Relaxed point defects in PGaBe2N4 (Pmn21)

Each is one defect in a periodic cell, named by the atoms that it adds and removes. Nearby atoms may have rearranged, and its site needn't be the most stable one. Unless it was free, the lattice is the bulk crystal's, which may come from another functional.

Na in place of one Be atom (Be31Ga16N64NaP16, charge -1), loosely relaxed in r2SCAN:
128
Lattice="-5.8436 0 9.4492 5.8436 0 9.4492 -5.8436 9.9378 0" pbc="T T T"
N -5.858 8.939 1.645
N -1.615 1.689 1.753
N -4.235 6.656 1.754
N -2.922 4.275 1.927
Be -1.437 3.316 2.34
Ga -0.005 0.807 2.354
P -2.926 5.874 2.366
Be -4.395 8.285 2.357
N -2.918 0.979 4.011
N -2.927 5.951 4.013
N -1.292 3.288 4.1
N -7.146 8.242 4.112
N -4.534 8.245 4.125
N -0.003 0.684 4.298
N -5.843 5.666 4.282
Be -1.449 1.657 4.702
Be 1.481 1.651 4.715
Ga -2.909 4.142 4.699
P 0.005 4.075 4.735
Be -4.383 6.621 4.722
Be -1.464 6.622 4.716
P -5.844 9.034 4.734
Ga -2.915 9.093 4.741
N -1.589 1.695 6.422
N -5.85 3.996 6.361
N -0.003 3.993 6.383
N -5.844 8.949 6.384
N -4.211 1.669 6.53
N 1.612 1.687 6.477
N -4.233 6.648 6.48
N -7.462 6.65 6.475
N -1.615 6.653 6.467
N -2.901 4.276 6.622
N -8.764 9.21 6.603
N -2.92 9.234 6.675
Ga -0.001 0.827 7.081
P -2.855 0.865 7.074
P 2.917 0.905 7.095
Be -1.457 3.308 7.069
Be 1.454 3.311 7.082
Be -4.376 3.357 7.068
Ga -5.849 5.795 7.095
Ga -0.006 5.795 7.082
P -2.919 5.866 7.088
Be -7.307 8.277 7.082
Be -4.391 8.276 7.092
Be -1.462 8.259 7.092
N -2.64 0.849 8.647
N 2.883 0.988 8.739
N -4.532 3.593 8.717
N -8.783 5.961 8.741
N -2.921 5.964 8.731
N -7.142 3.301 8.84
N -1.306 3.28 8.84
N 1.312 3.281 8.844
N -4.537 8.248 8.845
N -1.343 8.152 8.848
N -7.149 8.25 8.844
N 0.05 0.698 9.025
N -0.002 5.661 9.02
N -5.919 5.756 9.036
Be -1.419 1.634 9.442
Be 1.465 1.649 9.445
Be 4.345 1.64 9.431
Na -4.406 1.655 9.373
P -5.841 4.144 9.428
P 0.002 4.062 9.45
Ga 2.927 4.149 9.435
Ga -2.913 4.167 9.443
Be -4.391 6.635 9.439
Be -1.485 6.596 9.446
Be 1.455 6.633 9.441
Be -7.325 6.654 9.449
P -0.066 8.998 9.434
Ga -8.766 9.108 9.45
Ga -2.917 9.108 9.424
P -5.841 9.038 9.454
N -5.833 4.005 11.084
N 0.001 3.983 11.1
N -5.848 8.955 11.106
N -1.618 1.679 11.223
N 1.611 1.689 11.208
N -1.618 6.645 11.208
N -7.468 6.665 11.211
N -4.228 6.652 11.205
N -2.918 4.268 11.384
N -8.777 9.243 11.396
N -2.922 9.242 11.373
N -4.237 1.701 11.453
Ga -0.002 0.824 11.809
P 2.921 0.905 11.811
Be -4.388 3.315 11.842
Be -1.458 3.302 11.809
Be 1.457 3.308 11.808
Ga -5.849 5.799 11.798
Ga -0.004 5.79 11.796
P -2.923 5.864 11.82
Be -7.311 8.287 11.81
Be -4.39 8.279 11.797
Be -1.456 8.274 11.803
P -2.927 0.904 11.877
N -2.868 0.951 13.53
N -2.924 5.95 13.468
N -4.525 3.303 13.6
N -1.306 3.278 13.564
N 1.312 3.276 13.571
N -7.15 8.244 13.563
N -4.538 8.241 13.551
N -5.845 5.673 13.74
N 0.018 0.691 13.752
Ga -2.922 9.103 14.139
Be -1.453 1.647 14.194
Be 1.477 1.648 14.194
Ga -2.911 4.147 14.177
P -0.001 4.069 14.172
Be -4.38 6.622 14.168
Be -1.465 6.623 14.169
P -5.84 9.025 14.176
N -5.847 8.933 15.817
N -1.615 1.692 15.935
N -4.234 6.651 15.925
N -2.92 4.271 16.112
Ga -0.012 0.799 16.522
Be -1.446 3.313 16.537
P -2.926 5.871 16.543
Be -4.384 8.281 16.521
N -4.554 8.261 18.284
N -0.273 0.564 18.389

Na in place of one Be atom (Be31Ga16N64NaP16, charge +1, atomic moments summing to 1.5 μB), loosely relaxed in r2SCAN:
128
Lattice="-5.8436 0 9.4492 5.8436 0 9.4492 -5.8436 9.9378 0" pbc="T T T"
N -5.852 8.939 1.644
N -4.233 6.655 1.748
N -1.617 1.688 1.757
N -2.916 4.271 1.928
Ga -0.034 0.79 2.378
Be -1.449 3.314 2.355
P -2.925 5.872 2.363
Be -4.393 8.272 2.363
N -2.922 0.98 4.018
N -2.922 5.951 4.008
N -1.294 3.283 4.105
N -7.147 8.242 4.11
N -4.536 8.243 4.118
N -0.002 0.685 4.301
N -5.841 5.665 4.285
Be -1.453 1.657 4.704
Be 1.471 1.652 4.727
Ga -2.909 4.144 4.694
P 0.002 4.073 4.737
Be -4.38 6.619 4.714
Be -1.464 6.62 4.712
P -5.844 9.025 4.733
Ga -2.921 9.081 4.736
N -1.594 1.691 6.433
N -5.849 3.996 6.367
N 0 3.99 6.382
N -5.845 8.95 6.381
N 1.613 1.687 6.476
N -7.466 6.656 6.471
N -4.23 6.653 6.475
N -1.612 6.653 6.465
N -4.217 1.677 6.575
N -2.902 4.275 6.63
N -8.765 9.218 6.61
N -2.92 9.234 6.667
Be -4.376 3.375 7.037
Ga 0.007 0.822 7.075
P -2.854 0.864 7.068
P 2.913 0.901 7.089
Be -1.45 3.308 7.069
Be 1.457 3.313 7.081
Ga -5.854 5.81 7.057
Ga -0.002 5.793 7.076
P -2.918 5.871 7.072
Be -7.301 8.276 7.073
Be -4.39 8.278 7.086
Be -1.464 8.258 7.078
N -2.645 0.853 8.672
N 2.886 0.981 8.739
N -4.52 3.652 8.718
N -8.775 5.959 8.739
N -2.924 5.962 8.728
N -7.133 3.289 8.843
N -1.297 3.279 8.84
N 1.314 3.28 8.843
N -7.146 8.245 8.837
N -4.537 8.247 8.84
N -1.351 8.17 8.838
N 0.045 0.698 9.018
N -5.885 5.742 9.013
N -0.003 5.663 9.018
Na -4.443 1.683 9.358
Ga 2.916 4.152 9.44
Be -4.382 6.645 9.444
Be 1.459 6.62 9.442
Be -7.346 6.655 9.45
P -0.06 8.967 9.446
Ga -2.933 9.107 9.435
Be -1.403 1.648 9.454
Be 1.465 1.661 9.453
Be 4.323 1.651 9.455
P 0.013 4.066 9.457
P -5.889 4.16 9.46
Ga -2.857 4.187 9.468
Be -1.473 6.58 9.457
P -5.838 9.036 9.452
Ga -8.763 9.084 9.455
N -5.832 4 11.09
N 0.003 3.981 11.105
N -5.848 8.955 11.101
N -1.613 1.679 11.218
N 1.614 1.689 11.208
N -1.615 6.643 11.203
N -7.462 6.659 11.2
N -4.228 6.651 11.2
N -2.918 4.266 11.387
N -8.777 9.238 11.387
N -2.921 9.239 11.375
N -4.239 1.699 11.468
Ga 0.011 0.82 11.814
P 2.916 0.9 11.818
Be -4.377 3.342 11.848
Be -1.45 3.306 11.82
Be 1.459 3.307 11.812
Ga -5.845 5.814 11.814
Ga 0.002 5.789 11.802
P -2.923 5.871 11.823
Be -7.3 8.279 11.808
Be -4.39 8.278 11.799
Be -1.463 8.268 11.809
P -2.891 0.881 11.871
N -2.881 0.956 13.513
N -2.924 5.949 13.467
N -4.526 3.293 13.595
N -1.305 3.278 13.567
N 1.313 3.273 13.578
N -7.152 8.247 13.557
N -4.538 8.239 13.551
N -5.845 5.669 13.742
N 0.015 0.693 13.759
Ga -2.922 9.098 14.135
Be -1.455 1.66 14.189
Be 1.472 1.651 14.18
Ga -2.91 4.149 14.179
P 0.001 4.069 14.173
Be -4.379 6.621 14.169
Be -1.467 6.623 14.165
P -5.84 9.02 14.17
N -5.848 8.928 15.815
N -1.621 1.693 15.933
N -4.234 6.652 15.926
N -2.919 4.27 16.115
Ga -0.028 0.787 16.482
Be -1.451 3.315 16.527
P -2.926 5.872 16.537
Be -4.388 8.276 16.513
N -4.552 8.266 18.28
N -0.304 0.552 18.38

Na in place of one Be atom (Be31Ga16N64NaP16, charge +3), loosely relaxed in r2SCAN:
128
Lattice="-5.8436 0 9.4492 5.8436 0 9.4492 -5.8436 9.9378 0" pbc="T T T"
N -5.861 8.933 1.646
N -1.596 1.672 1.737
N -4.221 6.656 1.759
N -2.897 4.269 1.932
Ga 0.007 0.765 2.408
Be -1.494 3.268 2.394
P -2.916 5.877 2.378
Be -4.423 8.269 2.394
N -2.909 0.968 3.99
N -2.913 5.94 4.017
N -1.276 3.275 4.104
N -7.15 8.233 4.126
N -4.537 8.239 4.133
N -0.004 0.678 4.326
N -5.833 5.655 4.319
Be -1.435 1.643 4.662
Be 1.488 1.643 4.734
Ga -2.899 4.128 4.673
P 0.022 4.067 4.746
Be -4.367 6.621 4.724
Be -1.47 6.616 4.744
P -5.846 9.018 4.75
Ga -2.914 9.089 4.745
N -4.289 1.621 6.308
N -1.61 1.696 6.435
N -5.796 3.954 6.402
N 0.024 3.991 6.388
N -5.852 8.94 6.398
N 1.599 1.682 6.485
N -4.221 6.639 6.488
N -1.622 6.624 6.492
N -7.457 6.666 6.49
N -2.883 4.241 6.625
N -2.927 9.227 6.676
N -8.771 9.251 6.686
P -2.96 0.916 6.855
Be -4.307 3.209 6.863
Ga -5.84 5.791 6.99
Ga -0.005 0.811 7.067
P 2.901 0.893 7.093
Be -1.388 3.335 7.065
Be 1.472 3.303 7.08
P -2.927 5.841 7.091
Ga 0.007 5.797 7.083
Be -1.477 8.246 7.094
Be -7.299 8.29 7.084
Be -4.393 8.275 7.093
N -3.612 2.728 8.437
N -2.965 1.638 8.497
N 2.849 0.964 8.744
N -2.96 5.881 8.748
N -7.104 3.309 8.842
N -1.192 3.31 8.845
N 1.348 3.277 8.844
N -8.759 5.966 8.757
N -4.574 8.248 8.844
N -1.355 8.137 8.855
N -7.2 8.299 8.85
N -0.053 0.709 9.014
N -5.838 5.745 8.969
N 0.032 5.675 9.028
Be 4.265 1.524 9.438
Be 1.452 1.65 9.448
P -0.084 9.001 9.44
Ga -2.939 9.08 9.424
Be -1.355 1.743 9.51
P 0.07 4.089 9.474
Ga -2.757 4.156 9.518
Ga 2.854 4.171 9.459
Be -1.467 6.589 9.467
Be 1.437 6.616 9.457
Be -7.392 6.715 9.46
Be -4.345 6.657 9.468
P -5.86 9.054 9.472
P -6.233 4.385 9.611
Ga -8.832 8.903 9.58
Na -5.155 2.198 9.693
N 0.033 3.992 11.117
N -5.855 4.05 11.096
N -5.854 8.954 11.109
N -1.62 1.695 11.213
N 1.613 1.676 11.199
N -1.607 6.627 11.217
N -7.452 6.666 11.196
N -4.218 6.659 11.205
N -4.231 1.697 11.444
N -2.922 4.256 11.406
N -2.921 9.226 11.365
N -8.776 9.253 11.414
Ga -0.006 0.817 11.804
P 2.925 0.883 11.795
Be -1.424 3.3 11.841
Be 1.457 3.293 11.811
Ga 0.009 5.792 11.83
P -2.915 5.874 11.838
Be -7.295 8.294 11.842
Be -4.373 8.292 11.802
Be -1.46 8.263 11.805
P -2.922 0.919 11.883
Be -4.29 3.29 11.928
Ga -5.82 5.901 11.888
N -2.871 0.95 13.528
N 1.322 3.273 13.549
N -2.919 5.94 13.479
N -4.508 3.3 13.61
N -1.291 3.273 13.587
N -7.155 8.221 13.565
N -4.532 8.233 13.561
N -0.008 0.669 13.719
N -5.84 5.67 13.771
Be 1.432 1.615 14.067
Ga -2.921 9.089 14.119
Be -1.458 1.636 14.19
Ga -2.893 4.146 14.198
P 0.022 4.051 14.177
Be -4.364 6.622 14.192
Be -1.467 6.622 14.172
P -5.848 9.012 14.165
N -5.857 8.911 15.808
N -1.63 1.693 15.945
N -4.222 6.655 15.939
N -2.893 4.276 16.13
Ga -0.051 0.76 16.484
Be -1.446 3.309 16.494
P -2.916 5.877 16.544
Be -4.417 8.272 16.522
N -4.569 8.268 18.275
N -0.258 0.558 18.356

Na in place of one Be atom (Be31Ga16N64NaP16, atomic moments summing to 0.7 μB), loosely relaxed in r2SCAN:
128
Lattice="-5.8436 0 9.4492 5.8436 0 9.4492 -5.8436 9.9378 0" pbc="T T T"
N -5.855 8.939 1.641
N -1.613 1.688 1.753
N -4.232 6.655 1.752
N -2.918 4.271 1.928
Ga -0.003 0.807 2.363
Be -1.444 3.311 2.351
P -2.924 5.872 2.364
Be -4.391 8.282 2.36
N -2.92 0.98 4.014
N -2.923 5.949 4.01
N -1.292 3.285 4.103
N -7.146 8.242 4.11
N -4.534 8.245 4.123
N -0.003 0.685 4.299
N -5.841 5.665 4.285
Be 1.48 1.65 4.718
Be -1.449 1.655 4.704
Ga -2.907 4.141 4.693
P 0.006 4.071 4.739
Be -4.38 6.622 4.716
Be -1.464 6.621 4.714
P -5.843 9.033 4.733
Ga -2.916 9.095 4.733
N -1.595 1.692 6.426
N -5.849 3.998 6.366
N -0.003 3.992 6.386
N -5.844 8.948 6.383
N -4.217 1.675 6.55
N 1.612 1.685 6.478
N -7.466 6.655 6.474
N -4.231 6.651 6.479
N -1.614 6.651 6.468
N -2.903 4.273 6.628
N -8.767 9.215 6.604
N -2.919 9.233 6.67
Be -4.377 3.365 7.039
Ga 0 0.823 7.08
P -2.854 0.864 7.081
P 2.915 0.902 7.093
Be -1.451 3.303 7.069
Be 1.454 3.308 7.082
Ga -5.855 5.808 7.065
Ga -0.003 5.793 7.081
P -2.919 5.867 7.075
Be -7.307 8.281 7.077
Be -4.391 8.28 7.089
Be -1.464 8.26 7.083
N -2.655 0.857 8.662
N 2.885 0.987 8.74
N -4.523 3.651 8.714
N -8.776 5.957 8.741
N -2.925 5.957 8.73
N -7.134 3.291 8.84
N -1.299 3.276 8.841
N 1.313 3.279 8.844
N -7.148 8.248 8.841
N -4.536 8.247 8.843
N -1.349 8.158 8.841
N 0.049 0.698 9.024
N -5.894 5.746 9.018
N -0.002 5.662 9.022
Na -4.442 1.685 9.343
Be -1.415 1.631 9.448
Be 1.464 1.65 9.45
Be 4.33 1.639 9.444
Ga 2.918 4.148 9.439
Be -4.383 6.645 9.445
Be 1.46 6.628 9.443
P -0.059 8.98 9.44
Ga -2.924 9.112 9.429
P 0.009 4.063 9.456
P -5.884 4.159 9.457
Ga -2.867 4.172 9.472
Be -1.474 6.582 9.457
Be -7.343 6.659 9.451
P -5.84 9.04 9.454
Ga -8.768 9.11 9.457
N -5.833 4.003 11.089
N 0.003 3.982 11.104
N -5.847 8.954 11.103
N -1.617 1.681 11.223
N 1.612 1.686 11.21
N -1.616 6.644 11.207
N -7.462 6.662 11.205
N -4.227 6.651 11.203
N -4.237 1.702 11.428
N -2.918 4.266 11.39
N -8.778 9.243 11.395
N -2.921 9.24 11.373
Ga -0.002 0.823 11.812
P 2.922 0.902 11.815
Be -1.453 3.299 11.818
Be 1.458 3.304 11.81
Ga -5.845 5.811 11.815
Ga 0.001 5.791 11.801
P -2.922 5.867 11.825
Be -7.309 8.289 11.809
Be -4.389 8.28 11.799
Be -1.458 8.275 11.806
P -2.927 0.905 11.872
Be -4.381 3.309 11.853
N -2.875 0.955 13.525
N -2.923 5.949 13.469
N -4.525 3.301 13.601
N -1.304 3.279 13.568
N 1.313 3.275 13.574
N -7.15 8.242 13.56
N -4.536 8.238 13.55
N -5.845 5.671 13.745
N 0.019 0.69 13.756
Ga -2.921 9.101 14.136
Be -1.458 1.649 14.189
Be 1.476 1.649 14.188
Ga -2.911 4.145 14.179
P 0 4.068 14.172
Be -4.378 6.622 14.17
Be -1.467 6.625 14.166
P -5.84 9.021 14.169
N -5.847 8.926 15.814
N -1.618 1.692 15.934
N -4.234 6.65 15.927
N -2.919 4.269 16.116
Ga -0.021 0.787 16.493
Be -1.45 3.311 16.528
P -2.927 5.87 16.54
Be -4.384 8.279 16.517
N -4.552 8.261 18.282
N -0.291 0.554 18.374

Na in place of one Be atom (Be31Ga16N64NaP16, charge +2, atomic moments summing to 2.2 μB), loosely relaxed in r2SCAN:
128
Lattice="-5.8436 0 9.4492 5.8436 0 9.4492 -5.8436 9.9378 0" pbc="T T T"
N -5.845 8.947 1.65
N -4.231 6.655 1.747
N -1.615 1.688 1.756
N -2.916 4.27 1.926
Ga -0.048 0.792 2.398
Be -1.452 3.318 2.357
P -2.923 5.87 2.363
Be -4.391 8.266 2.372
N -2.921 0.98 4.018
N -2.921 5.953 4.007
N -1.296 3.283 4.105
N -7.146 8.243 4.11
N -4.536 8.244 4.119
N 0 0.687 4.31
N -5.84 5.665 4.286
Be -1.457 1.662 4.699
Be 1.47 1.657 4.734
Ga -2.91 4.148 4.693
P 0.001 4.072 4.735
Be -4.379 6.616 4.714
Be -1.462 6.618 4.712
P -5.843 9.021 4.736
Ga -2.922 9.074 4.74
N -1.59 1.692 6.438
N -5.848 3.994 6.367
N 0.001 3.988 6.38
N -5.845 8.947 6.382
N 1.613 1.689 6.477
N -7.465 6.655 6.47
N -4.228 6.654 6.475
N -1.61 6.654 6.464
N -4.222 1.682 6.587
N -2.903 4.276 6.631
N -8.766 9.217 6.617
N -2.92 9.235 6.667
P -2.858 0.864 7.033
Be -4.374 3.38 7.034
Ga -5.853 5.809 7.05
Ga 0.014 0.82 7.066
P 2.911 0.9 7.085
Be -1.45 3.316 7.068
Be 1.457 3.316 7.081
Ga -0.001 5.791 7.073
P -2.915 5.873 7.072
Be -7.295 8.267 7.07
Be -4.389 8.275 7.085
Be -1.465 8.257 7.067
N -2.644 0.847 8.666
N 2.891 0.977 8.738
N -4.515 3.642 8.725
N -8.773 5.96 8.74
N -2.92 5.975 8.729
N -7.13 3.285 8.843
N -1.301 3.282 8.84
N 1.313 3.28 8.842
N -7.148 8.245 8.835
N -4.543 8.249 8.84
N -1.353 8.193 8.832
N 0.025 0.697 9.011
N -5.876 5.734 9.009
N -0.003 5.667 9.018
Na -4.457 1.666 9.368
Ga 2.914 4.154 9.439
Be -4.381 6.646 9.446
Be 1.462 6.611 9.445
Ga -2.949 9.106 9.444
Be -1.402 1.665 9.46
Be 1.463 1.666 9.453
Be 4.306 1.665 9.462
P 0.014 4.068 9.455
P -5.891 4.158 9.464
Ga -2.852 4.205 9.468
Be -1.47 6.579 9.46
Be -7.348 6.652 9.451
P -0.052 8.936 9.463
P -5.843 9.034 9.457
Ga -8.758 9.054 9.468
N -5.829 3.996 11.091
N 0.002 3.983 11.102
N -5.851 8.958 11.103
N -1.616 1.683 11.213
N 1.613 1.689 11.204
N -1.613 6.648 11.201
N -7.461 6.659 11.198
N -4.227 6.653 11.2
N -2.918 4.269 11.385
N -8.779 9.24 11.387
N -2.92 9.239 11.379
N -4.238 1.7 11.49
Ga 0.013 0.822 11.815
P 2.914 0.901 11.818
Be -1.449 3.314 11.82
Be 1.459 3.31 11.81
Be -4.371 3.361 11.847
Ga -5.844 5.815 11.815
Ga 0.003 5.788 11.805
P -2.921 5.875 11.824
Be -7.295 8.273 11.812
Be -4.39 8.276 11.802
Be -1.468 8.267 11.814
P -2.873 0.873 11.879
N -2.884 0.956 13.513
N -2.923 5.952 13.467
N -4.524 3.289 13.593
N -1.305 3.278 13.566
N 1.314 3.273 13.577
N -7.152 8.247 13.557
N -4.538 8.241 13.553
N -5.844 5.667 13.741
N 0.013 0.695 13.76
Ga -2.921 9.095 14.131
Be -1.452 1.668 14.186
Be 1.474 1.656 14.169
P 0.002 4.069 14.171
Ga -2.908 4.152 14.178
Be -4.378 6.619 14.17
Be -1.466 6.621 14.165
P -5.842 9.02 14.167
N -5.847 8.926 15.816
N -1.623 1.695 15.932
N -4.232 6.65 15.927
N -2.918 4.269 16.112
Ga -0.031 0.788 16.444
Be -1.453 3.32 16.525
P -2.924 5.87 16.537
Be -4.39 8.268 16.51
N -4.548 8.268 18.279
N -0.328 0.531 18.365
